Relaxed structures: I4mm BaSrTi2O6(110) [perovskite (100)] on P4mm PbTiO3(100)

1 cell of BaSrTi2O6(110) on 2 of PbTiO3(100), with [1-1-1] along [011]; the film is strained by +4.3% and −1.2% in the plane and −0.6% along its normal. The learned potential PET-MAD placed the film on the substrate, for up to three pairs of terminations. DFT then relaxed up to 6 Å on each side of the interface, with the rest of the substrate held and the rest of the film rigid, and the same atoms of each slab alone.

The strained slab of I4mm BaSrTi2O6(110) [perovskite (100)] alone (5 Ba, 30 O, 5 Sr and 10 Ti atoms), relaxed in r2SCAN+rVV10:
50
Lattice="3.8953 4.1329 0 -3.8953 4.1329 0 0 0 30.72" pbc="T T F"
O -2.029 2.474 6.532
O 2.033 2.472 6.532
Ba -0.002 4.362 6.525
Sr -0.001 0.155 6.803
Ti -1.957 2.256 8.414
Ti 1.952 2.257 8.414
O 0.001 2.385 8.402
O -1.906 4.529 8.44
O 1.907 4.529 8.436
O 0.002 6.579 8.503
O -1.909 2.45 10.419
O 1.912 2.458 10.418
Sr -0.003 4.31 10.44
Ba -0.001 0.267 10.455
Ti -1.957 2.262 12.367
Ti 1.938 2.262 12.366
O 0.005 2.457 12.351
O -1.934 4.564 12.36
O 1.962 4.564 12.375
O 0.005 6.59 12.382
Sr -0.004 0.193 14.327
O 1.958 2.443 14.327
O -1.956 2.454 14.327
Ba -0.003 4.402 14.327
Ti -1.958 2.262 16.287
Ti 1.938 2.262 16.288
O 0.005 2.457 16.303
O -1.934 4.564 16.296
O 1.962 4.564 16.281
O 0.005 6.59 16.272
Ba -0.003 0.269 18.248
O -1.937 2.443 18.248
O 1.94 2.454 18.249
Sr -0.004 4.326 18.248
Ti -1.956 2.254 20.181
Ti 1.94 2.255 20.18
O 0.003 2.473 20.178
O -1.934 4.581 20.187
O 1.938 4.58 20.195
O 0.003 6.607 20.226
O -1.944 2.456 22.157
O 1.947 2.451 22.156
Ba 0.001 4.407 22.231
Sr -0.001 0.182 22.286
Ti 1.929 2.249 24.004
Ti -1.932 2.251 24.003
O -2.015 4.617 24.042
O 2.02 4.617 24.039
O 0.006 2.516 24.195
O 0.005 6.586 24.155

The interface (5 Ba, 60 O, 10 Pb, 5 Sr and 20 Ti atoms), relaxed in r2SCAN+rVV10:
100
Lattice="3.8953 4.1329 0 -3.8953 4.1329 0 0 0 50.4" pbc="T T F"
O -1.95 2.581 6.653
O 1.945 2.581 6.653
Pb 0.01 3.959 6.664
Pb 0.01 8.092 6.664
Ti -1.944 2.214 8.501
Ti 1.952 2.214 8.501
O -0.002 2.579 8.533
O -1.954 4.572 8.514
O 1.941 4.572 8.514
O -0.002 6.712 8.533
O -1.951 2.558 10.505
O 1.944 2.558 10.505
Pb 0.008 4.118 10.529
Pb 0.008 8.251 10.529
Ti -1.948 2.231 12.439
Ti 1.948 2.231 12.439
O 0 2.542 12.439
O -1.948 4.576 12.439
O 1.948 4.576 12.439
O 0 6.676 12.439
Pb 0 0.016 14.386
O -1.948 2.542 14.386
O 1.948 2.542 14.386
Pb 0 4.149 14.386
Ti -1.948 2.231 16.334
Ti 1.948 2.231 16.334
O 0 2.542 16.334
O -1.948 4.576 16.334
O 1.948 4.576 16.334
O 0 6.676 16.334
Pb 0 0.016 18.282
O -1.948 2.542 18.282
O 1.948 2.542 18.282
Pb 0 4.149 18.282
Ti -1.946 2.226 20.214
Ti 1.95 2.229 20.219
O 0 2.538 20.227
O -1.948 4.587 20.222
O 1.948 4.585 20.22
O 0 6.671 20.227
Pb 0.01 0.058 22.202
O -1.948 2.531 22.167
O 1.947 2.532 22.174
Pb 0.003 4.19 22.202
O -1.946 4.589 23.936
O 1.949 4.581 23.939
Ti -1.945 2.169 24.057
Ti 1.951 2.178 24.071
O 0 2.541 24.251
O 0.004 6.674 24.251
O -1.945 2.565 26.035
O 1.95 2.653 26.049
Ti -0.014 2.954 26.226
Ti 0.019 7.087 26.226
O 0.096 0.544 26.368
O -0.092 4.676 26.365
O 0.024 2.676 28.14
Ba 1.949 4.887 28.117
Sr -1.946 4.993 28.116
O -0.017 6.806 28.139
O -0.007 0.575 30.103
O -1.942 2.69 30.097
O 1.954 2.681 30.073
Ti -0.003 2.889 30.099
O 0.016 4.707 30.11
Ti -0.004 7.024 30.099
O -0.004 2.689 32.047
Ba -1.948 4.874 32.047
Sr 1.947 4.95 32.047
O 0.014 6.833 32.047
O 0.017 0.58 34.016
O -1.939 2.686 33.992
O 1.957 2.686 34.023
Ti -0.007 2.881 34.007
O 0.017 4.712 34.001
Ti -0.006 7.014 34.008
O 0.014 2.7 35.968
Sr -1.948 4.95 35.968
Ba 1.948 4.874 35.968
O -0.004 6.822 35.968
O 0.018 0.579 37.922
O -1.939 2.686 37.944
O 1.956 2.686 37.913
Ti -0.006 2.881 37.929
O 0.017 4.713 37.937
Ti -0.007 7.014 37.928
Ba -1.945 4.881 39.842
O -0.034 2.682 39.871
Sr 1.949 4.974 39.855
O 0.044 6.823 39.87
O 1.953 2.707 41.79
O -0.029 0.615 41.864
O -1.943 2.757 41.892
Ti 0.008 2.888 41.879
O 0.039 4.748 41.859
Ti -0.005 7.021 41.88
Sr -1.943 4.997 43.487
O 0.087 2.665 43.757
Ba 1.951 4.918 43.768
O -0.077 6.795 43.758

The strained slab of I4mm BaSrTi2O6(110) [perovskite (100)] alone (5 Ba, 30 O, 5 Sr and 10 Ti atoms), relaxed in r2SCAN+rVV10:
50
Lattice="3.8953 4.1329 0 -3.8953 4.1329 0 0 0 30.72" pbc="T T F"
O -1.936 2.637 6.538
O 1.961 2.684 6.58
O 0.071 0.528 6.683
Ti -0.018 2.894 6.717
O -0.055 4.661 6.681
Ti 0.012 7.027 6.717
Sr -1.945 4.954 8.425
Ba 1.95 4.867 8.488
O 0.008 2.694 8.561
O 0.007 6.826 8.561
O -0.013 0.573 10.531
O -1.94 2.687 10.542
O 1.955 2.669 10.495
Ti 0 2.893 10.541
O 0.024 4.705 10.537
Ti -0.003 7.028 10.54
O -0.003 2.694 12.474
Ba -1.946 4.879 12.473
Sr 1.949 4.955 12.473
O 0.016 6.838 12.473
O 0.019 0.584 14.442
O -1.937 2.69 14.418
O 1.958 2.69 14.45
Ti -0.005 2.886 14.433
O 0.019 4.717 14.428
Ti -0.005 7.019 14.435
O 0.016 2.705 16.395
Ba 1.95 4.879 16.395
Sr -1.946 4.955 16.395
O -0.003 6.827 16.395
O 0.019 0.584 18.349
O 1.958 2.69 18.339
O -1.937 2.69 18.371
Ti -0.005 2.886 18.356
O 0.019 4.717 18.363
Ti -0.005 7.019 18.354
O -0.032 2.686 20.298
Ba -1.943 4.886 20.268
Sr 1.951 4.979 20.282
O 0.046 6.827 20.297
O 1.954 2.712 22.216
O -0.027 0.62 22.29
O -1.941 2.762 22.318
Ti 0.009 2.892 22.306
O 0.041 4.753 22.285
Ti -0.003 7.026 22.307
Sr -1.941 5.002 23.913
O 0.089 2.67 24.184
Ba 1.953 4.923 24.194
O -0.075 6.799 24.185

The interface (5 Ba, 60 O, 10 Pb, 5 Sr and 20 Ti atoms), relaxed in r2SCAN+rVV10:
100
Lattice="3.8953 4.1329 0 -3.8953 4.1329 0 0 0 50.4" pbc="T T F"
O 0.003 2.51 6.656
O 0.003 6.643 6.656
Ti -1.95 2.236 6.845
Ti 1.945 2.236 6.845
O -1.947 4.601 6.766
O 1.948 4.601 6.766
Pb 0 0.076 8.509
Pb 0 4.209 8.509
O -1.948 2.512 8.654
O 1.948 2.512 8.654
Ti -1.954 2.227 10.64
Ti 1.941 2.227 10.64
O 0.001 2.549 10.617
O -1.949 4.594 10.62
O 1.946 4.594 10.62
O 0.001 6.682 10.617
Pb 0 0.016 12.553
O -1.948 2.542 12.553
O 1.948 2.542 12.553
Pb 0 4.149 12.553
Ti -1.948 2.231 14.501
Ti 1.948 2.231 14.501
O 0 2.542 14.501
O -1.948 4.576 14.501
O 1.948 4.576 14.501
O 0 6.676 14.501
Pb 0 0.016 16.449
O -1.948 2.542 16.449
O 1.948 2.542 16.449
Pb 0 4.149 16.449
Ti -1.948 2.231 18.396
Ti 1.948 2.231 18.396
O 0 2.542 18.396
O -1.948 4.576 18.396
O 1.948 4.576 18.396
O 0 6.676 18.396
Pb 0 0.006 20.339
O -1.945 2.546 20.338
O 1.946 2.546 20.338
Pb 0 4.14 20.334
Ti -1.953 2.223 22.285
Ti 1.95 2.224 22.285
O 0.001 2.55 22.285
O -1.943 4.585 22.284
O 1.943 4.584 22.283
O 0.001 6.675 22.277
O -1.948 2.551 24.227
O 1.951 2.551 24.227
Pb -0.002 4.125 24.197
Pb -0.001 8.26 24.249
Ti -1.936 2.237 26.184
Ti 1.931 2.238 26.183
O 0.001 2.533 26.155
O -2.026 4.578 26.222
O 2.027 4.578 26.224
O 0.002 6.606 26.182
Sr -0.002 0.169 28.12
O -1.954 2.456 28.126
O 1.958 2.454 28.126
Ba -0.003 4.406 28.122
Ti -1.953 2.257 30.081
Ti 1.939 2.259 30.081
O 0.003 2.463 30.097
O -1.943 4.568 30.086
O 1.946 4.566 30.079
O 0.004 6.595 30.062
Ba -0.002 0.27 32.033
O -1.936 2.444 32.033
O 1.941 2.455 32.033
Sr -0.003 4.327 32.033
Ti -1.956 2.262 33.994
Ti 1.939 2.263 33.993
O 0.006 2.458 33.978
O -1.932 4.564 33.987
O 1.963 4.564 34.002
O 0.006 6.591 34.009
Sr -0.003 0.194 35.954
O 1.96 2.444 35.954
O -1.954 2.455 35.954
Ba -0.002 4.403 35.954
Ti -1.957 2.263 37.914
Ti 1.939 2.262 37.916
O 0.007 2.458 37.93
O -1.933 4.564 37.923
O 1.963 4.564 37.908
O 0.006 6.591 37.899
Ba 0.001 0.263 39.828
Sr -0.001 4.303 39.841
O -1.906 2.454 39.857
O 1.912 2.462 39.858
O -1.911 4.529 41.845
O 1.916 4.529 41.85
O 0.002 6.57 41.776
Ti -1.955 2.256 41.866
Ti 1.953 2.256 41.865
O 0.002 2.387 41.878
Sr 0.002 0.147 43.473
O -2.027 2.482 43.745
O 2.033 2.478 43.744
Ba 0.001 4.359 43.754
